Relaxed structures from a DFT study of an O vacancy holding one H in amorphous In-Ga oxide (In:Ga = 1:1)

They can include metastable forms and reference structures, such as a clean host or a free molecule. Learned potentials proposed many of the starting structures, and made any amorphous part.

A periodic cell (Ga36HIn36O107, charge +1), relaxed in HSE06:
180
Lattice="13.1439 0 0 0 13.1439 0 0 0 13.1439" pbc="T T T"
In 10.438 7.467 0.23
O 5.697 7.585 0.167
O 3.735 12.828 0.16
Ga 12.77 9.941 0.394
In 2.726 10.742 0.447
O 12.661 0.832 0.503
Ga 5.363 3.545 0.535
O 0.077 4.078 0.493
Ga 7.989 0.386 0.642
O 9.451 5.557 0.596
In 7.4 6.408 0.619
O 12.127 6.384 0.838
In 7.994 10.168 0.804
O 11.39 11.411 0.932
O 8.673 8.181 1.043
Ga 8.282 3.241 1.089
In 11.254 4.305 1.117
O 6.897 4.443 1.056
In 0.816 2.28 1.297
O 3.357 7.732 1.338
O 0.906 11.193 1.294
O 7.395 1.755 1.742
In 3.765 0.882 1.829
O 7.946 12.061 1.792
Ga 11.938 12.938 1.857
O 4.7 2.737 1.996
O 9.862 3.109 1.975
In 5.238 8.566 1.998
O 12.397 9.001 1.983
H 1.859 4.596 2.071
O 4.208 10.628 2.105
O 10.327 0.402 2.631
O 6.768 6.931 2.644
O 6.869 9.708 2.641
O 1.94 1.124 2.686
O 1.841 3.878 2.718
O 12.376 2.498 2.852
In 12.581 7.164 2.906
O 5.336 0.388 3.079
In 0.174 10.474 3.132
In 6.136 11.667 3.064
O 4.097 5.521 3.195
In 2.44 7.242 3.158
In 8.466 8.176 3.234
O 9.616 9.99 3.189
Ga 6.114 2.15 3.32
O 11.789 5.219 3.427
O 12.8 12.454 3.433
Ga 10.586 2.091 3.485
Ga 5.947 5.566 3.586
In 9.387 11.993 3.617
O 6.755 3.935 3.659
O 1.96 9.436 3.65
Ga 3.584 10.354 3.841
Ga 3.386 4.003 3.893
O 10.48 7.38 3.877
O 4.292 8.405 3.911
In 0.128 3.95 4.074
In 1.285 0.238 4.45
O 4.494 2.747 4.583
O 9.778 3.505 4.639
Ga 10.275 5.552 4.614
O 2.689 11.83 4.699
O 8.424 5.683 4.831
O 12.682 9.34 4.815
O 7.546 12.028 4.788
O 7.316 1.85 4.869
O 5.137 10.828 4.851
In 10.601 9.356 4.951
Ga 7.93 3.734 5.107
O 10.797 1.243 5.212
O 2.168 4.447 5.315
O 5.717 6.159 5.326
O 8.287 8.622 5.286
O 10.514 11.475 5.332
Ga 4.582 7.591 5.579
In 1.408 9.164 5.646
O 2.708 7.335 5.651
O 12.875 3.019 5.793
In 6.918 10.149 5.788
Ga 7.043 0.377 5.88
O 2.243 1.482 5.929
Ga 11.438 12.888 6.03
Ga 4.067 1.783 6.061
O 5.189 0.347 6.229
O 0.159 12.882 6.187
O 10.861 5.206 6.334
In 7.477 6.81 6.285
In 10.924 2.954 6.519
In 3.84 11.807 6.494
Ga 2.383 5.816 6.637
O 5.86 8.422 6.62
O 7.263 4.238 6.917
In 1.371 3.152 6.999
O 10.709 8.808 6.993
O 2.7 10.079 6.955
O 0.797 8.274 7.391
O 3.975 5.792 7.522
O 9.214 2.297 7.588
O 7.768 13.101 7.551
O 4.054 2.615 7.736
O 1.095 5.118 7.729
O 7.746 10.015 7.709
O 11.012 0.044 7.838
Ga 1 0.238 7.758
O 5.373 11.212 7.776
Ga 12.255 8.493 7.918
In 5.339 4.307 8.006
O 8.628 7.127 8.018
Ga 9.173 8.946 7.997
O 2.863 13.017 8.144
In 10.594 5.522 8.298
Ga 2.349 8.873 8.378
Ga 9.334 0.551 8.527
O 0.706 1.915 8.5
Ga 8.186 3.514 8.464
O 11.593 3.669 8.538
In 5.834 9.364 8.617
Ga 6.439 12.421 8.665
O 4.068 8.339 8.753
O 12.058 6.85 8.892
O 0.413 12.166 8.981
Ga 3.957 1.172 9.159
O 5.962 6.088 9.287
O 11.96 9.63 9.315
In 11.585 11.714 9.332
O 5.78 0.83 9.37
Ga 4.003 6.574 9.386
O 6.664 3.376 9.5
O 9.043 4.846 9.473
Ga 0.594 5.846 9.453
O 2.043 7.014 9.459
O 9.519 11.963 9.558
Ga 12.708 2.826 9.713
O 9.188 9.054 9.856
O 1.808 9.741 9.872
In 7.84 7.085 10.041
In 2.157 11.713 10.033
O 8.977 1.535 10.143
O 3.868 4.805 10.102
O 6.752 11.345 10.149
O 0.647 4.216 10.437
Ga 8.479 10.716 10.426
O 3.043 2.036 10.502
O 6.462 8.63 10.465
O 3.875 12.73 10.638
In 11.424 8.173 10.672
O 11.944 1.543 10.835
In 6.985 1.714 10.968
In 5.764 4.711 11.021
O 0.01 6.842 11.246
O 9.938 6.863 11.298
In 1.867 8.167 11.272
O 3.889 7.503 11.443
O 11.814 11.976 11.42
In 2.595 3.876 11.494
In 9.333 4.815 11.638
O 1.405 12.898 11.64
Ga 10.099 1.938 11.666
O 7.431 5.818 11.686
Ga 12.846 0.29 11.879
Ga 2.926 0.8 11.924
Ga 5.284 8.842 11.917
O 3.918 10.215 11.944
In 5.381 11.851 11.89
O 5.554 2.818 12.006
O 10.904 3.599 12.126
O 9.008 10.8 12.221
O 6.799 0.164 12.394
O 8.425 2.873 12.361
O 11.435 9.082 12.511
O 2.086 5.726 12.634
Ga 10.415 11.887 12.59
Ga 0.266 5.714 12.742
O 9.68 0.461 12.848
O 1.237 9.364 12.751
O 4.529 4.963 12.857
O 6.246 10.21 12.909
O 2.437 2.287 13.043
Ga 3.764 6.589 13.099

A periodic cell (Ga36HIn36O107, charge +1), relaxed in r2SCAN:
180
Lattice="13.1439 0 0 0 13.1439 0 0 0 13.1439" pbc="T T T"
O 1.777 6.558 0.05
Ga 3.799 6.653 0.086
O 5.641 7.47 0.206
O 3.783 12.714 0.17
O 0.138 4.022 0.272
In 10.417 7.419 0.27
H 1.534 7.42 0.45
Ga 12.741 9.947 0.404
O 12.726 0.894 0.518
Ga 5.099 3.582 0.519
In 2.746 10.651 0.52
O 9.353 5.497 0.615
Ga 7.971 0.43 0.658
In 7.398 6.397 0.665
O 12.04 6.267 0.879
In 8.069 10.186 0.89
O 11.393 11.438 0.943
O 6.666 4.467 0.971
Ga 8.13 3.312 1.09
O 8.665 8.165 1.083
In 11.302 4.137 1.152
In 0.955 2.376 1.325
O 0.898 11.188 1.282
O 3.415 7.89 1.435
O 7.3 1.782 1.739
In 3.774 0.803 1.826
O 7.931 12.107 1.813
Ga 11.963 12.996 1.848
O 4.596 2.731 2.024
O 9.712 3.133 1.977
O 12.378 8.978 1.984
In 5.3 8.612 2.057
O 4.248 10.681 2.168
O 10.313 0.433 2.586
O 1.917 0.97 2.625
O 12.233 2.619 2.695
O 6.752 6.943 2.684
O 6.916 9.732 2.725
O 1.764 3.778 2.771
In 12.61 7.14 2.937
In 0.169 10.478 3.129
In 6.145 11.7 3.11
O 5.31 0.416 3.158
O 4.07 5.528 3.173
In 2.471 7.19 3.224
O 9.615 10.017 3.154
Ga 6.069 2.19 3.335
In 8.475 8.153 3.293
O 12.757 12.466 3.445
Ga 10.503 2.123 3.458
O 11.78 5.23 3.477
O 6.786 3.971 3.596
Ga 5.896 5.571 3.609
O 1.972 9.421 3.632
In 9.403 12.03 3.624
Ga 3.296 3.948 3.759
O 10.491 7.41 3.907
Ga 3.606 10.323 3.885
In 0.151 3.933 4.032
O 4.349 8.433 3.993
In 1.288 0.215 4.445
O 4.519 2.828 4.581
O 9.769 3.527 4.645
Ga 10.288 5.569 4.631
O 2.653 11.769 4.747
O 8.429 5.73 4.813
O 12.691 9.396 4.842
O 7.561 12.065 4.818
O 7.302 1.899 4.886
O 5.148 10.863 4.899
In 10.606 9.383 4.952
Ga 7.931 3.769 5.083
O 10.754 1.242 5.182
O 8.316 8.653 5.345
O 2.217 4.456 5.366
O 5.706 6.136 5.365
O 10.488 11.488 5.362
O 2.698 7.359 5.64
Ga 4.586 7.584 5.656
In 1.431 9.241 5.656
O 12.873 2.964 5.752
In 6.927 10.178 5.846
Ga 7.059 0.416 5.901
O 2.26 1.448 5.93
Ga 4.079 1.819 6.015
Ga 11.43 12.909 6.024
O 0.149 12.882 6.178
O 5.203 0.389 6.261
In 7.486 6.801 6.324
O 10.855 5.2 6.357
In 10.934 2.963 6.516
In 3.871 11.826 6.503
Ga 2.357 5.843 6.637
O 5.888 8.406 6.691
O 7.289 4.294 6.915
In 1.379 3.178 6.959
O 10.743 8.835 6.997
O 2.753 10.08 7.001
O 0.823 8.282 7.386
O 3.962 5.888 7.527
O 9.216 2.315 7.586
O 7.789 13.109 7.569
Ga 1.022 0.267 7.724
O 4.057 2.646 7.708
O 1.067 5.143 7.742
O 11.022 0.09 7.841
O 7.785 10.026 7.771
O 5.432 11.212 7.765
In 5.335 4.363 7.938
Ga 12.286 8.528 7.927
O 8.695 7.12 8.038
Ga 9.216 8.951 8.003
O 2.89 13.008 8.136
In 10.581 5.545 8.321
Ga 2.357 8.87 8.395
Ga 9.342 0.575 8.537
O 0.732 1.937 8.48
Ga 8.181 3.519 8.474
O 11.622 3.701 8.583
In 5.868 9.375 8.681
Ga 6.477 12.41 8.695
O 12.048 6.89 8.891
O 4.077 8.392 8.866
O 0.432 12.185 8.941
Ga 4 1.175 9.055
O 5.973 6.113 9.257
O 11.985 9.661 9.333
In 11.608 11.751 9.342
O 5.793 0.822 9.372
Ga 4.006 6.593 9.405
O 6.636 3.373 9.482
O 9.017 4.848 9.505
Ga 0.59 5.842 9.465
O 2.049 7.018 9.477
O 9.532 11.99 9.592
Ga 12.745 2.818 9.724
O 9.247 9.05 9.88
O 1.755 9.743 9.876
In 2.175 11.713 9.982
O 8.955 1.561 10.145
O 3.876 4.783 10.065
In 7.892 7.071 10.061
O 6.768 11.303 10.173
O 3.032 1.873 10.431
Ga 8.515 10.71 10.445
O 0.76 4.183 10.454
O 6.508 8.606 10.528
In 11.38 8.182 10.661
O 3.937 12.601 10.657
O 11.963 1.524 10.824
In 6.931 1.737 10.998
In 5.774 4.726 10.974
O 13.129 6.747 11.202
O 9.913 6.835 11.32
In 1.911 8.196 11.269
In 2.689 3.669 11.397
O 11.838 11.982 11.445
O 3.899 7.392 11.47
O 1.419 12.832 11.639
Ga 10.085 1.918 11.654
In 9.296 4.783 11.674
O 7.381 5.823 11.702
Ga 12.884 0.303 11.912
Ga 2.984 0.661 11.91
O 5.406 2.887 11.973
Ga 5.307 8.762 11.954
O 3.92 10.079 11.998
In 5.41 11.757 11.951
O 10.872 3.552 12.158
O 9.014 10.805 12.249
O 6.769 0.169 12.411
O 8.33 2.879 12.361
O 11.429 9.04 12.529
Ga 10.419 11.912 12.596
Ga 0.16 5.702 12.729
O 1.223 9.255 12.843
O 9.663 0.478 12.851
O 3.965 4.859 12.907
O 2.542 2.175 13.01
O 6.265 10.11 13.014

A periodic cell (Ga36HIn36O107, charge +1), relaxed in HSE06:
180
Lattice="13.1439 0 0 0 13.1439 0 0 0 13.1439" pbc="T T T"
Ga 3.746 6.623 0.068
H 1.478 7.535 0.114
O 3.776 12.655 0.208
O 0.152 3.995 0.295
In 10.417 7.38 0.252
O 5.677 7.487 0.257
Ga 12.782 9.872 0.359
O 12.747 0.896 0.542
Ga 5.117 3.592 0.523
O 9.338 5.495 0.584
In 2.786 10.616 0.571
Ga 7.975 0.419 0.655
In 7.403 6.386 0.677
O 12.01 6.213 0.933
In 8.061 10.17 0.86
O 11.413 11.428 0.927
O 6.684 4.464 0.987
Ga 8.138 3.302 1.067
In 11.304 4.075 1.075
O 8.678 8.161 1.075
O 0.909 11.102 1.22
In 0.985 2.381 1.343
O 3.429 7.839 1.433
O 7.346 1.772 1.747
In 3.785 0.795 1.827
O 7.939 12.082 1.795
Ga 11.96 12.977 1.837
O 12.389 8.947 1.95
O 4.652 2.68 1.994
O 9.72 3.147 1.958
In 5.286 8.551 2.112
O 4.26 10.626 2.176
O 10.333 0.426 2.599
O 1.935 0.982 2.631
O 12.21 2.665 2.691
O 6.75 6.927 2.714
O 6.905 9.716 2.671
O 1.753 3.766 2.84
In 12.578 7.156 2.962
O 5.337 0.383 3.122
In 0.144 10.449 3.086
In 6.16 11.675 3.102
O 4.049 5.525 3.24
In 2.424 7.163 3.163
O 9.603 10.017 3.168
Ga 6.069 2.171 3.319
In 8.469 8.167 3.276
Ga 10.492 2.136 3.447
O 12.812 12.432 3.394
O 6.737 3.961 3.631
Ga 5.88 5.569 3.647
O 1.959 9.485 3.631
In 9.399 12.024 3.608
O 11.836 5.321 3.665
Ga 3.258 3.975 3.855
O 10.424 7.413 3.917
Ga 3.604 10.339 3.901
In 0.117 3.923 4.043
O 4.296 8.428 4.005
In 1.309 0.203 4.427
O 4.454 2.776 4.567
O 9.745 3.532 4.627
Ga 10.258 5.584 4.682
O 2.753 11.864 4.708
O 8.397 5.715 4.844
O 12.667 9.263 4.752
O 7.568 12.06 4.811
O 7.287 1.887 4.877
In 10.591 9.383 4.949
O 5.178 10.844 4.888
Ga 7.91 3.765 5.086
O 10.756 1.262 5.17
O 8.277 8.654 5.324
O 10.532 11.496 5.304
O 5.689 6.151 5.4
O 2.208 4.459 5.459
In 1.394 9.126 5.6
O 2.684 7.348 5.695
Ga 4.56 7.595 5.658
O 12.831 3.011 5.779
In 6.928 10.174 5.841
Ga 7.038 0.411 5.891
O 2.202 1.455 5.998
Ga 4.034 1.815 6.032
Ga 11.421 12.925 6.01
O 0.139 12.905 6.122
O 5.184 0.393 6.257
In 7.476 6.83 6.319
O 10.733 5.16 6.423
In 10.89 2.963 6.506
In 3.894 11.822 6.49
Ga 2.342 5.857 6.709
O 5.851 8.424 6.692
O 7.265 4.256 6.913
O 2.768 10.057 6.855
In 1.29 3.247 7.005
O 10.727 8.933 7.003
O 0.807 8.35 7.41
Ga 1.055 0.333 7.627
O 9.224 2.314 7.61
O 3.938 5.886 7.589
O 7.76 13.12 7.567
O 4.112 2.664 7.705
O 10.995 0.071 7.815
O 1.055 5.202 7.839
O 7.754 10.045 7.756
O 5.384 11.21 7.814
In 5.353 4.395 7.935
Ga 12.26 8.588 7.949
O 8.628 7.171 8.032
Ga 9.191 8.975 8.005
O 2.921 13.043 8.133
Ga 2.368 8.96 8.314
In 10.668 5.5 8.391
Ga 9.329 0.562 8.534
O 0.771 1.95 8.493
Ga 8.182 3.533 8.459
O 11.674 3.676 8.601
In 5.852 9.357 8.665
Ga 6.466 12.402 8.7
O 0.414 12.259 8.846
O 12.002 6.966 8.865
O 4.032 8.413 8.911
Ga 4.031 1.244 9.024
O 5.97 6.114 9.244
In 11.624 11.769 9.333
O 5.778 0.796 9.413
Ga 3.981 6.582 9.443
O 11.994 9.688 9.378
O 6.65 3.371 9.477
O 9.038 4.85 9.49
Ga 0.633 5.845 9.617
O 2.034 7.073 9.644
O 9.549 11.996 9.582
Ga 12.79 2.812 9.759
O 1.822 9.898 9.768
O 9.249 9.077 9.864
In 2.145 11.873 9.896
O 8.941 1.538 10.149
O 3.893 4.772 10.102
In 7.908 7.082 10.055
O 6.795 11.324 10.18
Ga 8.537 10.723 10.44
O 3.102 1.836 10.464
O 0.859 4.109 10.479
O 6.526 8.61 10.496
In 11.397 8.134 10.654
O 3.928 12.521 10.733
O 11.965 1.543 10.844
In 5.802 4.734 10.943
In 6.93 1.748 10.998
O 12.837 6.472 11.183
In 2.339 8.538 11.201
O 9.846 6.863 11.306
In 2.741 3.629 11.426
O 11.836 12.013 11.432
O 4.053 7.314 11.46
Ga 10.072 1.911 11.636
O 1.403 12.884 11.599
In 9.283 4.798 11.658
O 7.367 5.835 11.696
Ga 12.874 0.325 11.93
Ga 3.001 0.619 11.94
In 5.445 11.768 11.926
O 5.43 2.93 11.971
Ga 5.413 8.719 11.984
O 3.892 9.918 12.044
O 10.846 3.551 12.136
O 9.03 10.806 12.249
O 8.329 2.888 12.344
O 6.758 0.195 12.42
O 11.453 8.982 12.518
Ga 10.432 11.911 12.595
O 9.665 0.476 12.848
Ga 0.154 5.684 12.762
O 1.258 9.141 12.797
O 6.284 10.149 12.942
O 2.573 2.131 13.038
O 3.907 4.825 12.981
O 1.749 6.59 13.097

A periodic cell (Ga36HIn36O107, charge +1), relaxed in r2SCAN:
180
Lattice="13.1439 0 0 0 13.1439 0 0 0 13.1439" pbc="T T T"
O 0.057 4.032 0.192
In 10.422 7.355 0.192
O 5.624 7.542 0.161
O 3.766 12.819 0.172
Ga 12.744 9.99 0.342
In 2.716 10.818 0.434
O 12.757 0.906 0.532
Ga 5.25 3.53 0.489
O 9.392 5.474 0.526
Ga 8.007 0.421 0.62
In 7.38 6.406 0.6
In 11.252 4.083 0.933
In 8.07 10.173 0.858
O 11.425 11.419 0.933
O 6.776 4.455 0.992
O 8.668 8.145 1.035
Ga 8.181 3.274 1.052
O 12.033 6.253 1.1
In 0.922 2.488 1.332
O 0.921 11.287 1.325
O 3.332 7.725 1.369
O 7.306 1.767 1.705
In 3.732 0.899 1.819
O 7.964 12.108 1.797
Ga 12.05 12.945 1.839
O 9.77 3.078 1.893
In 5.29 8.664 1.939
O 12.664 8.949 1.909
O 4.597 2.815 2.025
O 4.185 10.588 2.15
O 10.424 0.451 2.57
O 6.752 6.948 2.623
O 1.923 1.176 2.716
O 12.261 2.843 2.708
O 1.796 4.01 2.671
O 6.897 9.755 2.697
In 12.154 7.379 3.041
O 5.303 0.424 3.088
O 9.643 9.976 3.141
In 0.301 10.459 3.131
In 6.131 11.712 3.097
O 4.201 5.459 3.171
Ga 6.133 2.164 3.338
In 2.945 7.163 3.292
In 8.4 8.187 3.262
Ga 10.59 2.155 3.427
In 9.416 12.033 3.52
O 12.813 12.427 3.462
Ga 3.39 3.837 3.598
O 6.861 3.93 3.584
Ga 6.037 5.555 3.617
O 1.994 9.185 3.636
O 10.271 7.356 3.918
Ga 3.605 10.229 3.905
In 0.273 3.985 4.105
O 12.176 5.63 4.118
O 4.495 8.403 4.054
In 1.298 0.21 4.455
O 4.591 2.779 4.54
O 9.846 3.574 4.536
O 12.6 9.129 4.645
O 2.563 11.657 4.649
Ga 10.311 5.539 4.764
O 8.423 5.692 4.845
O 7.567 12.034 4.771
O 7.377 1.854 4.861
O 5.108 10.895 4.887
Ga 7.99 3.748 5.086
In 10.493 9.453 5.061
O 10.811 1.275 5.161
O 10.547 11.562 5.203
O 2.286 4.303 5.277
O 5.799 6.121 5.349
O 8.297 8.681 5.332
O 2.612 7.188 5.428
In 1.324 9.052 5.637
O 12.944 2.915 5.769
In 6.865 10.157 5.813
Ga 7.092 0.378 5.883
O 2.368 1.348 5.877
Ga 4.583 7.414 5.851
Ga 4.157 1.809 6.004
Ga 11.45 12.918 6
O 5.228 0.345 6.233
O 0.169 12.847 6.201
In 7.549 6.809 6.353
O 10.542 5.002 6.514
Ga 2.375 5.696 6.512
In 3.77 11.829 6.48
In 10.982 2.894 6.555
H 11.63 7.275 6.615
O 5.894 8.386 6.704
O 7.247 4.232 6.888
O 2.694 10.012 6.873
In 1.492 3.007 6.959
O 10.657 9.502 7.139
O 3.998 5.998 7.324
O 0.813 8.226 7.426
O 9.198 2.241 7.553
O 1.142 5.009 7.647
O 7.772 13.054 7.556
O 3.979 2.684 7.67
Ga 0.949 0.149 7.816
Ga 12.121 8.272 7.753
O 7.647 10.111 7.766
O 5.25 11.23 7.837
O 11.033 13.142 7.818
In 5.297 4.399 7.957
O 8.717 7.257 8.043
Ga 9.146 9.128 8.059
O 2.836 12.989 8.168
Ga 8.169 3.49 8.399
In 10.67 5.46 8.45
Ga 2.286 8.906 8.374
Ga 9.352 0.505 8.51
O 0.731 1.849 8.5
O 11.611 3.573 8.582
Ga 6.394 12.421 8.647
O 4.01 8.349 8.722
In 5.784 9.384 8.654
O 0.413 12.068 9.032
Ga 3.92 1.18 9.142
O 12.166 6.699 9.081
O 5.943 6.15 9.234
O 5.753 0.87 9.291
Ga 0.659 5.721 9.319
O 12.057 9.441 9.266
In 11.586 11.523 9.275
O 8.976 4.831 9.443
O 6.636 3.385 9.457
Ga 3.981 6.658 9.49
O 2.007 6.947 9.532
O 9.549 11.945 9.575
Ga 12.759 2.761 9.734
O 9.152 9.118 9.927
O 1.842 9.712 9.918
O 3.863 4.815 9.973
In 7.876 7.144 10.04
O 8.955 1.498 10.11
In 2.193 11.678 10.1
O 6.726 11.397 10.182
O 0.703 4.182 10.383
O 3.002 2.067 10.472
O 6.446 8.66 10.496
Ga 8.447 10.769 10.471
In 11.457 8.151 10.707
O 3.905 12.773 10.659
O 11.965 1.481 10.836
In 6.949 1.708 10.924
In 5.753 4.695 10.961
O 9.905 6.831 11.246
In 1.768 8.111 11.324
O 3.883 7.521 11.414
O 11.86 11.914 11.424
In 2.591 3.931 11.487
Ga 10.089 1.885 11.589
In 9.238 4.765 11.581
O 13.054 6.987 11.564
O 7.367 5.848 11.656
O 1.446 12.893 11.687
Ga 12.871 0.266 11.913
Ga 2.957 0.837 11.914
Ga 5.272 8.851 11.925
O 3.943 10.243 11.945
In 5.405 11.849 11.936
O 5.484 2.785 11.969
O 10.854 3.555 11.987
O 8.356 2.849 12.326
O 8.974 10.873 12.26
O 6.817 0.169 12.382
O 2.064 5.874 12.601
O 11.333 9.087 12.579
Ga 10.442 11.894 12.576
O 4.413 4.923 12.75
O 1.216 9.547 12.657
O 9.707 0.472 12.835
Ga 0.266 5.808 12.929
O 6.235 10.158 13.038
O 2.55 2.309 13.068
Ga 3.768 6.598 13.094

A periodic cell (Ga36HIn36O107, charge +1), relaxed in HSE06:
180
Lattice="13.1439 0 0 0 13.1439 0 0 0 13.1439" pbc="T T T"
O 0.031 4.02 0.218
In 10.402 7.359 0.178
O 5.638 7.591 0.179
O 3.745 12.824 0.173
Ga 12.764 9.974 0.36
In 2.726 10.827 0.445
O 12.773 0.888 0.547
Ga 5.295 3.55 0.494
O 9.388 5.493 0.509
Ga 7.99 0.414 0.612
In 7.369 6.413 0.593
In 8.032 10.178 0.814
In 11.237 4.101 0.909
O 11.457 11.415 0.919
Ga 8.208 3.266 1.035
O 6.823 4.461 1.012
O 8.661 8.163 1.021
O 12.028 6.26 1.074
In 0.919 2.483 1.338
O 3.335 7.683 1.401
O 0.946 11.246 1.355
O 7.329 1.772 1.698
In 3.734 0.919 1.802
O 7.971 12.096 1.785
O 9.79 3.087 1.885
O 12.695 8.925 1.923
Ga 12.068 12.929 1.852
O 4.619 2.812 2.003
In 5.279 8.637 1.974
O 4.184 10.558 2.155
O 10.445 0.434 2.587
O 6.758 6.948 2.627
O 1.93 1.162 2.705
O 12.266 2.833 2.716
O 1.788 3.988 2.691
O 6.891 9.76 2.656
O 5.317 0.412 3.034
In 12.107 7.369 3.02
In 0.304 10.434 3.144
In 6.132 11.707 3.088
O 4.192 5.456 3.221
In 8.407 8.213 3.232
O 9.657 9.978 3.162
Ga 6.124 2.159 3.326
In 2.957 7.162 3.323
Ga 10.6 2.154 3.422
In 9.412 12.029 3.513
O 12.846 12.401 3.46
Ga 3.373 3.837 3.626
O 6.828 3.926 3.611
Ga 6.039 5.562 3.63
O 1.997 9.183 3.672
O 10.243 7.338 3.901
Ga 3.605 10.235 3.915
In 0.248 3.996 4.085
O 12.156 5.635 4.103
O 4.492 8.402 4.064
In 1.32 0.201 4.445
O 4.556 2.734 4.519
O 9.826 3.566 4.531
O 12.588 9.119 4.654
O 2.599 11.681 4.662
Ga 10.292 5.524 4.763
O 7.564 12.033 4.754
O 7.356 1.842 4.852
O 8.412 5.673 4.87
O 5.123 10.888 4.877
Ga 7.968 3.737 5.094
In 10.491 9.473 5.064
O 10.816 1.283 5.161
O 10.546 11.574 5.193
O 2.277 4.294 5.284
O 8.28 8.689 5.294
O 5.813 6.147 5.355
O 2.623 7.175 5.454
In 1.304 9.017 5.644
O 12.906 2.971 5.756
In 6.867 10.155 5.787
Ga 7.069 0.37 5.871
O 2.34 1.375 5.88
Ga 4.586 7.417 5.866
Ga 4.135 1.802 6.011
Ga 11.444 12.925 5.998
O 5.205 0.331 6.215
O 0.164 12.877 6.182
In 7.556 6.853 6.321
In 10.958 2.895 6.54
O 10.525 4.994 6.517
Ga 2.413 5.663 6.521
In 3.774 11.812 6.487
H 11.576 7.231 6.704
O 5.882 8.411 6.695
O 2.7 9.984 6.836
In 1.429 3.01 6.938
O 7.23 4.175 6.891
O 10.622 9.482 7.131
O 4.027 5.964 7.329
O 0.776 8.269 7.444
O 9.218 2.242 7.579
O 7.749 13.076 7.551
O 4.026 2.668 7.677
O 1.179 5.001 7.663
O 7.617 10.144 7.73
Ga 0.945 0.151 7.798
Ga 12.09 8.282 7.781
O 11.019 13.122 7.813
O 5.207 11.247 7.883
In 5.325 4.374 7.97
O 8.631 7.3 8.034
Ga 9.105 9.153 8.064
O 2.826 12.994 8.159
Ga 8.187 3.503 8.399
In 10.737 5.429 8.445
Ga 2.297 8.904 8.351
Ga 9.344 0.499 8.506
O 0.74 1.845 8.493
O 11.649 3.555 8.554
In 5.768 9.397 8.635
Ga 6.388 12.428 8.65
O 4.011 8.331 8.703
O 0.395 12.058 8.997
Ga 3.921 1.191 9.132
O 12.203 6.666 9.122
O 5.93 6.126 9.249
O 5.743 0.866 9.317
Ga 0.705 5.712 9.337
O 11.982 9.428 9.291
In 11.576 11.528 9.286
O 9.026 4.839 9.422
O 6.668 3.397 9.474
Ga 3.987 6.642 9.475
O 2.027 6.964 9.525
O 9.542 11.926 9.549
Ga 12.774 2.758 9.732
O 9.05 9.122 9.921
O 1.867 9.745 9.879
O 3.861 4.816 10.01
In 7.848 7.184 10.03
O 8.948 1.472 10.12
In 2.167 11.711 10.076
O 6.728 11.415 10.183
O 0.719 4.171 10.387
O 3.018 2.06 10.479
O 6.368 8.644 10.469
Ga 8.439 10.788 10.483
In 11.564 8.092 10.747
O 3.881 12.76 10.66
O 11.968 1.512 10.852
In 6.949 1.717 10.926
In 5.768 4.71 10.966
O 9.956 6.844 11.246
In 1.819 8.189 11.295
O 11.837 11.955 11.41
In 2.604 3.906 11.492
O 3.85 7.525 11.453
Ga 10.073 1.899 11.588
In 9.245 4.796 11.562
O 7.39 5.883 11.639
O 0.04 6.993 11.589
O 1.423 12.915 11.654
Ga 12.859 0.286 11.919
Ga 2.941 0.828 11.912
Ga 5.257 8.867 11.936
In 5.389 11.864 11.907
O 5.509 2.813 11.972
O 10.834 3.572 11.979
O 3.93 10.242 11.97
O 8.364 2.869 12.31
O 9 10.875 12.26
O 6.797 0.181 12.379
O 11.375 9.052 12.589
O 1.217 9.588 12.629
Ga 10.448 11.911 12.589
O 2.109 5.717 12.692
O 9.696 0.48 12.839
O 4.526 4.977 12.768
Ga 0.306 5.786 12.951
O 6.248 10.204 12.964
O 2.534 2.301 13.063
Ga 3.752 6.582 13.108
